Relaxed point defects in SiAl6Zn3P4Se8 (I-4)

Each is one defect in a periodic cell, named by the atoms that it adds and removes. Nearby atoms may have rearranged, and its site needn't be the most stable one. Unless it was free, the lattice is the bulk crystal's, which may come from another functional.

One Zn vacancy (Al24P16Se32Si4Zn11, charge -2), relaxed in r2SCAN:
87
Lattice="0 10.9606 0 10.9606 5.4803 0 2.7401 -2.7401 -16.3682" pbc="T T T"
Al 5.479 -0.003 -16.366
Si 8.223 8.211 -16.365
P 4.083 -1.429 -15.057
P 6.876 1.424 -15.06
P 4.082 4.056 -15.057
P 9.558 4.055 -15.061
P 6.874 6.903 -15.056
P 12.362 6.904 -15.062
P 9.564 9.534 -15.064
P 12.358 12.382 -15.065
Zn 2.735 -0.009 -13.733
Al 5.479 2.738 -13.667
Al 10.96 2.74 -13.678
Zn 2.746 5.49 -13.733
Zn 8.222 5.484 -13.73
Al 5.479 8.217 -13.656
Al 10.958 8.214 -13.676
Zn 8.214 10.947 -13.738
Se 4.203 1.307 -12.234
Se 6.756 4.169 -12.234
Se 12.231 4.159 -12.247
Se 4.186 6.805 -12.233
Se 9.689 6.797 -12.243
Se 6.774 9.634 -12.239
Se 12.24 9.64 -12.246
Se 9.681 12.275 -12.245
Al 2.736 2.733 -10.934
Al 8.223 2.741 -10.934
Al 8.193 8.165 -10.885
Al 2.765 8.274 -10.884
Se 6.843 1.299 -9.635
Se 4.115 4.18 -9.637
Se 9.612 4.168 -9.623
Se 6.805 6.827 -9.597
Se 12.311 6.779 -9.628
Se 4.157 9.611 -9.599
Se 9.601 9.676 -9.64
Se 12.322 12.235 -9.645
Al 2.8 -0.044 -8.236
Zn 5.478 2.742 -8.178
Al 8.162 5.519 -8.236
Zn 10.942 8.229 -8.189
Zn 10.987 13.678 -8.187
Al 2.79 5.53 -8.125
Al 8.169 10.906 -8.126
Se 4.095 6.901 -6.775
Se 6.868 9.534 -6.774
Se 4.024 1.398 -6.727
Se 1.431 4.09 -6.736
Se 6.934 4.081 -6.728
Se 9.507 6.863 -6.734
Se 1.452 9.575 -6.734
Se 9.529 12.344 -6.735
Al 5.422 5.497 -5.491
Al 5.538 10.94 -5.494
Al 10.961 5.48 -5.448
Al 10.961 10.958 -5.425
Se 1.42 1.452 -4.124
Se 4.061 4.003 -4.125
Se 9.544 4.025 -4.126
Se 1.431 6.944 -4.132
Se 6.887 6.923 -4.141
Se 4.078 9.516 -4.139
Se 9.532 9.494 -4.13
Se 6.898 12.43 -4.121
Al 5.479 2.737 -2.688
Al 5.482 8.217 -2.712
Al 10.96 8.222 -2.694
Al 10.965 13.698 -2.695
Zn 2.752 5.473 -2.64
Zn 8.203 5.49 -2.638
Zn 2.76 10.949 -2.635
Zn 8.213 10.966 -2.635
P 1.321 4.139 -1.311
P 6.795 4.138 -1.305
P 4.165 6.823 -1.312
P 9.643 6.819 -1.312
P 1.32 9.619 -1.31
P 6.797 9.613 -1.314
P 4.167 12.297 -1.299
P 9.649 12.299 -1.31
Si 0.004 5.478 0.001
Si 5.478 5.48 0
Al 2.741 8.218 0
Al 8.219 8.219 -0.001
Si 0.001 10.96 -0.001
Al 8.22 13.699 -0.004

One Zn vacancy (Al24P16Se32Si4Zn11, charge -1, atomic moments summing to 0.6 μB), relaxed in r2SCAN:
87
Lattice="0 10.9606 0 10.9606 5.4803 0 2.7401 -2.7401 -16.3682" pbc="T T T"
Al 5.482 5.476 -16.366
P 4.083 -1.429 -15.061
P 6.877 1.425 -15.057
P 4.082 4.052 -15.053
P 9.563 4.054 -15.057
P 6.878 6.903 -15.058
P 12.36 6.904 -15.06
P 9.564 9.533 -15.064
P 12.362 12.384 -15.063
Zn 2.739 -0.008 -13.743
Al 5.48 2.735 -13.663
Al 10.966 2.739 -13.675
Zn 2.747 5.488 -13.736
Zn 8.223 5.481 -13.739
Al 5.479 8.217 -13.666
Al 10.955 8.215 -13.675
Zn 8.216 10.949 -13.742
Se 4.202 1.298 -12.223
Se 6.757 4.173 -12.226
Se 12.241 4.165 -12.236
Se 4.197 6.8 -12.228
Se 9.681 6.793 -12.233
Se 6.764 9.638 -12.234
Se 12.239 9.644 -12.244
Se 9.681 12.273 -12.243
Al 2.736 2.738 -10.947
Al 8.221 2.735 -10.945
Al 2.757 8.249 -10.905
Al 8.2 8.186 -10.906
Se 6.834 1.293 -9.637
Se 4.123 4.183 -9.642
Se 9.61 4.173 -9.635
Se 12.313 6.778 -9.635
Se 9.611 9.675 -9.639
Se 12.306 12.238 -9.643
Se 6.807 6.863 -9.547
Se 4.155 9.568 -9.542
Al 2.774 -0.022 -8.214
Zn 5.477 2.741 -8.181
Al 2.765 5.504 -8.15
Al 8.186 5.498 -8.218
Zn 10.942 8.223 -8.186
Zn 10.978 13.691 -8.186
Al 8.189 10.927 -8.144
Se 4.089 6.894 -6.798
Se 6.856 9.539 -6.802
Se 4.029 1.397 -6.728
Se 1.43 4.086 -6.734
Se 6.929 4.083 -6.73
Se 9.512 6.863 -6.731
Se 1.446 9.574 -6.728
Se 9.53 12.346 -6.733
Al 5.441 5.497 -5.471
Al 5.52 10.942 -5.47
Al 10.961 5.481 -5.424
Al 10.963 10.958 -5.419
Se 1.425 1.459 -4.126
Se 4.057 4.01 -4.136
Se 9.539 4.017 -4.129
Se 1.444 6.939 -4.14
Se 6.893 6.936 -4.146
Se 4.068 9.506 -4.142
Se 9.523 9.497 -4.141
Se 6.904 12.428 -4.136
Al 5.481 2.738 -2.697
Al 5.48 8.218 -2.706
Al 10.954 8.221 -2.697
Al 10.971 13.698 -2.699
Zn 2.755 5.469 -2.631
Zn 8.205 5.489 -2.637
Zn 2.759 10.952 -2.632
Zn 8.212 10.969 -2.633
P 1.316 4.138 -1.313
P 6.795 4.138 -1.31
P 4.167 6.822 -1.309
P 9.642 6.819 -1.313
P 1.323 9.616 -1.313
P 6.798 9.615 -1.315
P 4.168 12.302 -1.306
P 9.651 12.301 -1.313
Al 2.739 2.738 0
Si 0.003 5.478 0.001
Si 5.481 5.479 0.001
Al 8.219 8.219 -0.002
Si 0.003 10.959 -0.005
Si 5.482 10.954 -0.002
Al 8.222 13.701 -0.005

One Al vacancy (Al23P16Se32Si4Zn12, charge -3), relaxed in r2SCAN:
87
Lattice="0 10.9606 0 10.9606 5.4803 0 2.7401 -2.7401 -16.3682" pbc="T T T"
Al 11.014 10.954 -16.366
Si 2.766 2.744 -16.297
Si 8.196 8.218 -16.298
P 4.129 4.081 -15.217
P 6.837 6.879 -15.214
P 4.071 -1.422 -15.079
P 6.89 1.42 -15.081
P 9.546 4.034 -15.071
P 12.321 6.873 -15.066
P 9.601 9.568 -15.064
P 12.378 12.407 -15.072
Zn 2.802 5.413 -13.883
Zn 8.172 5.554 -13.879
Zn 2.742 0 -13.781
Al 5.406 2.771 -13.81
Al 5.559 8.19 -13.81
Zn 8.211 10.953 -13.781
Al 10.96 2.739 -13.724
Al 10.964 8.223 -13.702
Se 6.744 4.155 -12.315
Se 4.22 6.807 -12.316
Se 12.247 9.65 -12.252
Se 4.214 1.316 -12.249
Se 12.244 4.15 -12.245
Se 9.682 6.798 -12.249
Se 6.747 9.645 -12.245
Se 9.673 12.289 -12.247
Al 2.747 2.739 -11.016
Al 8.188 2.761 -11.032
Al 2.772 8.199 -11.034
Al 8.216 8.222 -11.013
Se 9.583 4.173 -9.65
Se 12.338 12.269 -9.651
Se 6.839 1.319 -9.637
Se 4.12 4.17 -9.638
Se 6.838 6.79 -9.64
Se 12.327 6.798 -9.636
Se 4.121 9.647 -9.647
Se 9.592 9.651 -9.635
Al 2.742 -0.006 -8.193
Zn 5.47 2.74 -8.174
Al 2.745 5.484 -8.187
Al 8.216 5.483 -8.189
Zn 5.478 8.222 -8.181
Zn 10.964 8.228 -8.176
Al 8.218 10.969 -8.184
Zn 10.962 13.703 -8.206
Se 4.044 1.361 -6.725
Se 1.436 4.118 -6.726
Se 6.908 4.109 -6.731
Se 4.047 6.86 -6.727
Se 9.533 6.852 -6.734
Se 1.429 9.58 -6.742
Se 6.91 9.586 -6.731
Se 9.54 12.344 -6.737
Al 5.484 5.487 -5.353
Al 10.96 5.473 -5.358
Al 5.46 10.93 -5.34
Al 10.986 10.996 -5.343
Se 1.421 1.463 -4.124
Se 4.063 4.017 -4.121
Se 9.541 4.003 -4.126
Se 1.422 6.954 -4.058
Se 6.906 6.957 -4.124
Se 4.065 9.485 -4.061
Se 9.55 9.512 -4.133
Se 6.898 12.407 -4.125
Al 5.486 2.739 -2.658
Al 10.959 8.222 -2.66
Zn 8.224 5.478 -2.604
Al 5.444 8.141 -2.566
Zn 8.228 10.954 -2.572
Al 11.002 13.781 -2.565
Zn 2.809 5.52 -2.49
Zn 2.674 10.919 -2.498
P 1.307 4.132 -1.298
P 6.84 4.099 -1.302
P 9.603 6.862 -1.306
P 6.776 9.641 -1.295
P 4.174 12.307 -1.3
P 9.669 12.281 -1.296
P 4.142 6.854 -1.161
P 1.342 9.59 -1.161
Si 0.014 -0.005 -0.075
Si 5.467 5.487 -0.073
Al 2.741 2.739 -0.004
Al 8.169 8.225 0

One Al vacancy (Al23P16Se32Si4Zn12, charge -2, atomic moments summing to 0.5 μB), relaxed in r2SCAN:
87
Lattice="0 10.9606 0 10.9606 5.4803 0 2.7401 -2.7401 -16.3682" pbc="T T T"
Si 2.74 2.729 -16.341
Si 8.225 8.23 -16.339
P 4.113 4.082 -15.241
P 6.847 6.881 -15.239
P 4.07 -1.41 -15.074
P 6.893 1.41 -15.076
P 9.57 4.038 -15.067
P 12.334 6.881 -15.057
P 9.591 9.56 -15.056
P 12.352 12.403 -15.065
Zn 2.801 5.44 -13.879
Zn 8.159 5.516 -13.88
Zn 2.744 0.002 -13.763
Al 5.444 2.792 -13.815
Al 5.517 8.168 -13.811
Zn 8.216 10.953 -13.763
Al 10.958 2.739 -13.691
Al 10.962 8.22 -13.694
Se 4.223 1.346 -12.283
Se 6.738 4.177 -12.301
Se 4.222 6.783 -12.299
Se 9.657 6.783 -12.279
Se 6.737 9.618 -12.281
Se 12.263 9.66 -12.278
Se 12.241 4.168 -12.235
Se 9.676 12.273 -12.231
Al 2.752 2.748 -11.016
Al 8.191 2.762 -11.026
Al 2.768 8.201 -11.032
Al 8.21 8.216 -11.015
Se 9.583 4.177 -9.652
Se 4.124 9.655 -9.663
Se 12.341 12.261 -9.662
Se 6.84 1.316 -9.644
Se 4.121 4.172 -9.635
Se 6.839 6.789 -9.641
Se 12.333 6.801 -9.645
Se 9.586 9.645 -9.643
Al 2.742 -0.008 -8.195
Zn 5.479 2.741 -8.17
Al 2.743 5.484 -8.182
Al 8.216 5.482 -8.182
Zn 5.475 8.227 -8.186
Zn 10.962 8.225 -8.176
Al 8.219 10.97 -8.182
Zn 10.965 13.699 -8.213
Se 4.043 1.366 -6.723
Se 1.438 4.108 -6.718
Se 6.908 4.114 -6.711
Se 9.533 6.849 -6.72
Se 4.049 6.864 -6.722
Se 1.428 9.576 -6.74
Se 6.911 9.581 -6.728
Se 9.541 12.35 -6.734
Al 10.969 5.468 -5.357
Al 5.46 10.932 -5.35
Al 10.984 10.992 -5.353
Al 5.477 5.495 -5.347
Se 1.442 1.434 -4.095
Se 4.04 4.045 -4.094
Se 9.572 3.994 -4.087
Se 1.439 6.962 -4.077
Se 6.881 6.968 -4.085
Se 4.046 9.481 -4.076
Se 9.548 9.5 -4.145
Se 6.902 12.418 -4.14
Al 5.484 2.744 -2.68
Al 10.96 8.216 -2.679
Zn 8.225 5.48 -2.613
Al 5.425 8.182 -2.558
Zn 8.227 10.958 -2.609
Al 11.023 13.736 -2.558
Zn 2.777 5.543 -2.492
Zn 2.708 10.901 -2.493
P 1.304 4.125 -1.309
P 6.823 4.114 -1.317
P 9.621 6.846 -1.313
P 6.804 9.639 -1.304
P 4.181 12.316 -1.307
P 9.642 12.284 -1.301
P 4.134 6.857 -1.128
P 1.35 9.586 -1.127
Al 2.741 2.74 -0.007
Si 5.484 5.475 -0.036
Si 10.958 5.486 -0.032
Al 8.196 8.223 0
Al 8.245 13.7 -0.001

One Si vacancy (Al24P16Se32Si3Zn12, charge -4), relaxed in r2SCAN:
87
Lattice="0 10.9606 0 10.9606 5.4803 0 2.7401 -2.7401 -16.3682" pbc="T T T"
Si 2.74 2.738 -16.365
Al 5.45 -0.017 -16.282
Al 10.989 10.974 -16.281
P 4.103 -1.422 -15.122
P 6.915 1.447 -15.079
P 4.079 4.056 -15.062
P 9.598 4.065 -15.067
P 6.844 6.893 -15.068
P 12.36 6.902 -15.064
P 9.524 9.509 -15.08
P 12.337 12.376 -15.119
Zn 2.816 -0.054 -13.843
Al 10.994 2.626 -13.769
Zn 2.654 5.523 -13.838
Zn 8.219 5.475 -13.822
Al 5.446 8.331 -13.771
Zn 8.218 10.955 -13.765
Al 5.473 2.732 -13.724
Al 10.965 8.224 -13.723
Se 12.224 4.137 -12.283
Se 6.744 4.175 -12.256
Se 4.213 6.823 -12.285
Se 9.692 6.783 -12.256
Se 4.208 1.335 -12.223
Se 6.797 9.628 -12.208
Se 12.23 9.615 -12.218
Se 9.64 12.29 -12.21
Al 2.741 8.222 -11.059
Al 2.739 2.732 -10.993
Al 8.195 2.752 -10.996
Al 8.246 8.208 -10.994
Se 12.327 12.283 -9.653
Se 6.829 1.318 -9.622
Se 4.112 4.178 -9.634
Se 9.584 4.178 -9.63
Se 6.854 6.786 -9.624
Se 12.332 6.77 -9.624
Se 4.107 9.643 -9.64
Se 9.619 9.638 -9.622
Al 2.745 -0.015 -8.173
Zn 5.461 2.745 -8.174
Al 2.727 5.489 -8.2
Al 8.222 5.481 -8.164
Zn 5.474 8.225 -8.19
Zn 10.974 8.2 -8.17
Al 8.232 10.968 -8.199
Zn 10.979 13.715 -8.193
Se 6.927 9.587 -6.754
Se 9.53 12.359 -6.757
Se 4.043 1.376 -6.721
Se 1.448 4.092 -6.747
Se 6.902 4.101 -6.724
Se 9.538 6.845 -6.716
Se 4.033 6.862 -6.748
Se 1.43 9.587 -6.719
Al 5.457 5.485 -5.372
Al 5.501 10.96 -5.374
Al 10.963 10.963 -5.401
Al 10.964 5.476 -5.307
Se 1.425 6.906 -4.161
Se 9.538 9.536 -4.166
Se 1.396 1.473 -4.081
Se 4.058 4.01 -4.116
Se 9.567 4.003 -4.078
Se 6.872 6.931 -4.147
Se 4.091 9.51 -4.145
Se 6.905 12.429 -4.118
Al 5.481 8.219 -2.662
Al 5.483 2.74 -2.631
Zn 2.725 5.487 -2.574
Al 10.849 8.203 -2.601
Zn 8.237 10.95 -2.577
Al 11.075 13.718 -2.596
Zn 8.277 5.562 -2.522
Zn 2.684 10.876 -2.523
P 1.309 4.135 -1.299
P 6.828 4.122 -1.302
P 4.2 6.795 -1.29
P 9.642 6.856 -1.252
P 6.762 9.643 -1.291
P 4.135 12.317 -1.305
P 9.652 12.303 -1.298
P 1.32 9.585 -1.249
Al 2.705 8.226 -0.084
Al 8.256 8.212 -0.085
Si 5.54 5.481 0.002
Si 5.42 10.957 -0.001

One Si vacancy (Al24P16Se32Si3Zn12, charge -3, atomic moments summing to 0.5 μB), relaxed in r2SCAN:
87
Lattice="0 10.9606 0 10.9606 5.4803 0 2.7401 -2.7401 -16.3682" pbc="T T T"
Si 2.741 2.739 -16.364
Al 5.482 0.013 -16.305
Al 10.958 10.94 -16.311
P 4.12 -1.395 -15.144
P 6.922 1.453 -15.07
P 4.086 4.05 -15.061
P 9.582 4.075 -15.066
P 6.856 6.882 -15.067
P 12.358 6.907 -15.063
P 9.519 9.501 -15.072
P 12.315 12.348 -15.14
Zn 2.8 -0.05 -13.846
Al 10.994 2.661 -13.783
Zn 2.69 5.532 -13.846
Zn 8.217 5.477 -13.783
Al 5.447 8.305 -13.786
Zn 8.219 10.954 -13.759
Al 5.477 2.731 -13.709
Al 10.965 8.225 -13.711
Se 12.237 4.139 -12.298
Se 4.208 6.825 -12.298
Se 4.203 1.324 -12.233
Se 6.746 4.168 -12.241
Se 9.694 6.79 -12.244
Se 6.778 9.628 -12.229
Se 12.241 9.637 -12.238
Se 9.663 12.289 -12.235
Al 2.739 2.738 -10.994
Al 8.213 2.743 -10.991
Al 2.74 8.22 -11.043
Al 8.231 8.214 -10.99
Se 6.835 1.312 -9.628
Se 4.115 4.179 -9.636
Se 9.598 4.176 -9.633
Se 6.845 6.787 -9.627
Se 12.324 6.782 -9.631
Se 4.107 9.647 -9.644
Se 9.609 9.648 -9.63
Se 12.327 12.278 -9.649
Al 2.738 -0.008 -8.182
Zn 5.466 2.744 -8.179
Al 2.731 5.487 -8.193
Al 8.224 5.481 -8.174
Zn 5.468 8.224 -8.187
Zn 10.965 8.215 -8.174
Al 8.226 10.965 -8.19
Zn 10.977 13.709 -8.185
Se 4.042 1.376 -6.728
Se 1.441 4.098 -6.739
Se 6.91 4.1 -6.729
Se 9.535 6.849 -6.721
Se 4.037 6.86 -6.737
Se 1.432 9.589 -6.721
Se 6.916 9.584 -6.743
Se 9.532 12.348 -6.744
Al 5.472 5.483 -5.376
Al 5.487 10.959 -5.375
Al 10.962 10.96 -5.381
Al 10.962 5.479 -5.325
Se 1.395 1.469 -4.07
Se 4.056 4.009 -4.128
Se 9.567 4.007 -4.074
Se 1.422 6.927 -4.141
Se 6.892 6.929 -4.131
Se 4.069 9.513 -4.126
Se 9.542 9.51 -4.143
Se 6.909 12.426 -4.125
Al 5.481 2.738 -2.655
Al 5.48 8.219 -2.671
Zn 2.73 5.485 -2.595
Al 10.877 8.195 -2.581
Zn 8.233 10.945 -2.591
Al 11.044 13.72 -2.584
Zn 8.277 5.522 -2.522
Zn 2.679 10.915 -2.517
P 1.318 4.143 -1.298
P 6.816 4.115 -1.304
P 4.202 6.788 -1.302
P 6.758 9.646 -1.3
P 4.145 12.323 -1.305
P 9.644 12.292 -1.3
P 9.616 6.858 -1.23
P 1.34 9.576 -1.228
Al 2.734 8.199 -0.064
Al 8.227 8.237 -0.062
Si 5.536 5.482 0
Si 5.423 10.953 -0.002

One interstitial Se atom (Al24P16Se33Si4Zn12, charge -2), loosely relaxed in r2SCAN:
89
Lattice="0 10.9606 0 10.9606 5.4803 0 2.7401 -2.7401 -16.3682" pbc="T T T"
Si 2.766 2.729 -16.344
Si 8.197 8.222 -16.333
Al 5.559 -0.115 -16.024
P 3.787 -1.558 -15.251
P 7.002 1.658 -15.192
P 4.095 4.071 -15.055
P 9.606 4.13 -15.074
P 6.842 6.863 -15.084
P 12.267 12.325 -15.064
P 12.361 6.924 -15.049
P 9.57 9.529 -15.045
Al 5.227 8.138 -13.934
Zn 8.37 11.188 -13.897
Zn 2.731 -0.04 -13.775
Zn 2.74 5.485 -13.753
Zn 8.206 5.495 -13.754
Al 5.542 2.765 -13.694
Al 10.94 2.753 -13.672
Al 10.968 8.232 -13.66
Se 6.184 10.221 -13.651
Se 4.163 1.38 -12.252
Se 9.705 6.77 -12.258
Se 6.752 4.241 -12.229
Se 12.244 4.155 -12.22
Se 4.225 6.804 -12.224
Se 12.228 9.682 -12.23
Se 9.664 12.335 -12.176
Al 2.729 2.769 -10.93
Al 8.221 2.869 -10.91
Al 2.733 8.206 -10.939
Se 7.175 9.862 -10.834
Al 8.554 8.088 -10.584
Se 4.078 4.247 -9.595
Se 9.699 4.212 -9.558
Se 12.399 6.725 -9.579
Se 4.12 9.584 -9.584
Se 12.302 12.268 -9.602
Se 6.812 1.666 -9.474
Se 6.979 6.603 -9.488
Se 10.085 9.445 -9.37
Al 8.105 10.686 -8.681
Zn 5.576 8.146 -8.192
Al 2.783 -0.074 -8.135
Al 2.7 5.504 -8.12
Zn 10.919 13.635 -8.086
Zn 5.41 2.926 -8.026
Al 8.297 5.367 -8.001
Zn 11.23 8.047 -7.864
Se 9.448 12.164 -6.866
Se 6.954 9.591 -6.799
Se 4.031 1.381 -6.692
Se 4.051 6.888 -6.711
Se 1.459 9.523 -6.669
Se 9.585 6.803 -6.564
Se 1.594 4.102 -6.526
Se 6.919 4.08 -6.517
Al 5.541 10.973 -5.445
Al 10.911 10.959 -5.438
Al 11.022 5.417 -5.297
Al 5.434 5.516 -5.333
Se 6.88 7.012 -4.162
Se 1.449 1.457 -4.055
Se 9.543 3.946 -4.133
Se 4.056 4.005 -4.065
Se 1.413 6.892 -4.121
Se 9.559 9.483 -4.08
Se 4.062 9.573 -4.146
Se 6.91 12.419 -4.079
Zn 8.164 5.466 -2.735
Al 5.473 8.305 -2.722
Al 10.962 13.636 -2.69
Al 5.465 2.727 -2.621
Zn 2.699 5.431 -2.554
Al 10.992 8.232 -2.606
Zn 8.231 10.947 -2.596
Zn 2.744 10.97 -2.538
P 9.528 6.813 -1.412
P 4.162 6.892 -1.408
P 6.81 4.168 -1.334
P 1.258 9.587 -1.335
P 6.783 9.641 -1.285
P 9.655 12.28 -1.288
P 1.374 4.073 -1.161
P 4.145 12.315 -1.214
Si 10.743 5.394 -0.124
Si 5.539 5.644 -0.095
Al 2.723 8.208 -0.043
Al 8.243 8.261 -0.013
Al 8.181 13.665 -0.018

One interstitial Se atom (Al24P16Se33Si4Zn12, charge -1, atomic moments summing to 0.5 μB), relaxed in r2SCAN:
89
Lattice="0 10.9606 0 10.9606 5.4803 0 2.7401 -2.7401 -16.3682" pbc="T T T"
Si 2.747 2.728 -16.354
Si 8.198 8.214 -16.343
Al 5.495 -0.049 -16.184
P 3.876 -1.508 -15.202
P 6.932 1.574 -15.144
P 4.075 4.064 -15.058
P 9.578 4.096 -15.081
P 6.857 6.854 -15.084
P 12.355 6.913 -15.056
P 12.298 12.358 -15.071
P 9.56 9.518 -15.047
Al 5.267 8.11 -13.905
Zn 8.319 11.108 -13.88
Zn 2.738 -0.015 -13.759
Zn 2.724 5.485 -13.754
Zn 8.21 5.473 -13.753
Al 5.497 2.764 -13.676
Al 10.948 2.759 -13.68
Al 10.964 8.223 -13.666
Se 6.155 10.146 -13.282
Se 9.755 6.709 -12.261
Se 4.112 1.421 -12.225
Se 6.752 4.216 -12.225
Se 12.261 4.155 -12.226
Se 4.228 6.77 -12.229
Se 12.182 9.703 -12.231
Se 9.667 12.326 -12.213
Al 2.761 8.207 -10.961
Se 7.361 9.883 -10.999
Al 2.681 2.811 -10.918
Al 8.231 2.83 -10.929
Al 8.568 7.996 -10.63
Se 4.088 4.239 -9.593
Se 9.679 4.199 -9.572
Se 12.362 6.757 -9.569
Se 4.166 9.621 -9.641
Se 12.325 12.265 -9.623
Se 6.837 1.571 -9.487
Se 6.947 6.622 -9.514
Se 9.976 9.475 -9.352
Al 8.217 10.841 -8.401
Al 2.796 -0.056 -8.171
Zn 5.561 8.178 -8.206
Zn 5.432 2.889 -8.055
Al 2.721 5.516 -8.124
Zn 10.974 13.663 -8.128
Al 8.28 5.375 -8.026
Zn 11.183 8.071 -7.857
Se 6.945 9.587 -6.772
Se 9.497 12.259 -6.796
Se 4.039 1.377 -6.709
Se 4.065 6.901 -6.715
Se 1.478 9.538 -6.695
Se 9.562 6.794 -6.572
Se 1.577 4.119 -6.549
Se 6.92 4.074 -6.549
Al 5.517 10.971 -5.42
Al 10.941 10.968 -5.4
Al 11.019 5.413 -5.313
Al 5.447 5.511 -5.345
Se 1.446 1.459 -4.08
Se 4.052 4.006 -4.087
Se 9.539 3.955 -4.124
Se 1.423 6.928 -4.118
Se 6.885 6.995 -4.147
Se 4.054 9.545 -4.142
Se 9.544 9.492 -4.109
Se 6.91 12.417 -4.089
Zn 8.165 5.463 -2.701
Al 5.467 8.276 -2.708
Al 10.958 13.657 -2.676
Al 5.463 2.725 -2.643
Zn 2.707 5.447 -2.589
Al 10.967 8.223 -2.65
Zn 8.229 10.949 -2.6
Zn 2.745 10.966 -2.568
P 9.544 6.82 -1.397
P 4.152 6.866 -1.384
P 6.791 4.15 -1.324
P 1.275 9.604 -1.328
P 6.779 9.636 -1.296
P 9.644 12.288 -1.288
P 1.338 4.098 -1.234
P 4.146 12.307 -1.238
Si 10.8 5.437 -0.11
Si 5.495 5.582 -0.071
Al 2.717 8.204 -0.037
Al 8.221 8.247 -0.014
Al 8.187 13.68 -0.004

One interstitial P atom (Al24P17Se32Si4Zn12, charge +1), loosely relaxed in r2SCAN:
89
Lattice="0 10.9606 0 10.9606 5.4803 0 2.7401 -2.7401 -16.3682" pbc="T T T"
P 13.374 3.969 -15.523
P 4.078 4.019 -15.067
P 9.599 4.102 -15.081
P 6.797 6.897 -15.09
P 12.109 12.032 -15.083
P 6.957 1.518 -15.047
P 12.376 6.947 -15.048
P 9.441 9.453 -15.049
P 4.35 -0.925 -14.807
Al 11.021 2.752 -13.755
Zn 8.219 5.526 -13.774
Zn 2.727 5.396 -13.747
Al 10.93 8.232 -13.673
Al 5.496 8.282 -13.678
Zn 8.24 11 -13.729
Al 5.521 2.792 -13.646
Zn 2.796 0.32 -13.457
Se 12.27 4.176 -12.255
Se 4.151 6.838 -12.334
Se 9.724 12.321 -12.257
Se 6.793 4.239 -12.236
Se 9.689 6.785 -12.236
Se 6.784 9.677 -12.217
Se 12.199 9.668 -12.219
Se 4.302 1.492 -12.032
Al 8.256 2.779 -10.98
Al 2.743 8.235 -10.952
Al 8.239 8.232 -10.956
Al 2.737 2.865 -10.868
Se 6.839 6.793 -9.654
Se 12.328 6.806 -9.656
Se 4.149 9.67 -9.655
Se 6.873 1.339 -9.646
Se 9.638 4.208 -9.646
Se 4.155 4.285 -9.591
Se 9.618 9.683 -9.645
Se 12.321 12.273 -9.633
Al 2.754 0.014 -8.207
Zn 5.507 2.772 -8.194
Al 8.233 5.497 -8.202
Zn 5.505 8.237 -8.189
Zn 10.961 8.229 -8.2
Al 8.227 10.979 -8.188
Zn 10.956 13.708 -8.186
Al 2.75 5.54 -8.138
Se 4.054 1.405 -6.757
Se 1.455 4.082 -6.746
Se 6.948 4.111 -6.73
Se 4.072 6.921 -6.693
Se 9.521 6.889 -6.737
Se 1.458 9.58 -6.747
Se 6.935 9.585 -6.726
Se 9.522 12.354 -6.722
Al 10.975 5.493 -5.455
Al 5.508 5.493 -5.415
Al 10.954 10.923 -5.449
Al 5.475 10.969 -5.428
Se 1.461 1.464 -4.182
Se 4.055 4.019 -4.173
Se 9.559 4.023 -4.157
Se 1.44 6.912 -4.221
Se 9.535 9.451 -4.158
Se 6.911 12.426 -4.153
Se 6.945 6.954 -4.109
Se 4.052 9.508 -4.125
Al 11.032 8.235 -2.752
Al 10.943 13.583 -2.788
Al 5.453 2.724 -2.732
Zn 8.168 5.377 -2.675
Zn 2.754 5.493 -2.68
Al 5.478 8.225 -2.692
Zn 8.189 10.91 -2.677
Zn 2.709 10.981 -2.643
P 1.329 9.467 -1.415
P 9.614 12.245 -1.367
P 6.763 4.108 -1.32
P 1.324 4.173 -1.347
P 4.18 6.802 -1.332
P 9.73 6.846 -1.29
P 6.762 9.631 -1.313
P 4.121 12.316 -1.323
Si 10.652 15.795 -0.198
Al 8.033 13.48 -0.08
Al 2.864 2.928 -0.049
Si 5.529 5.527 -0.004
Al 2.738 8.14 -0.006
Al 8.213 8.268 -0.005
Si 5.399 10.929 -0.015
Si 10.952 10.964 -0.027
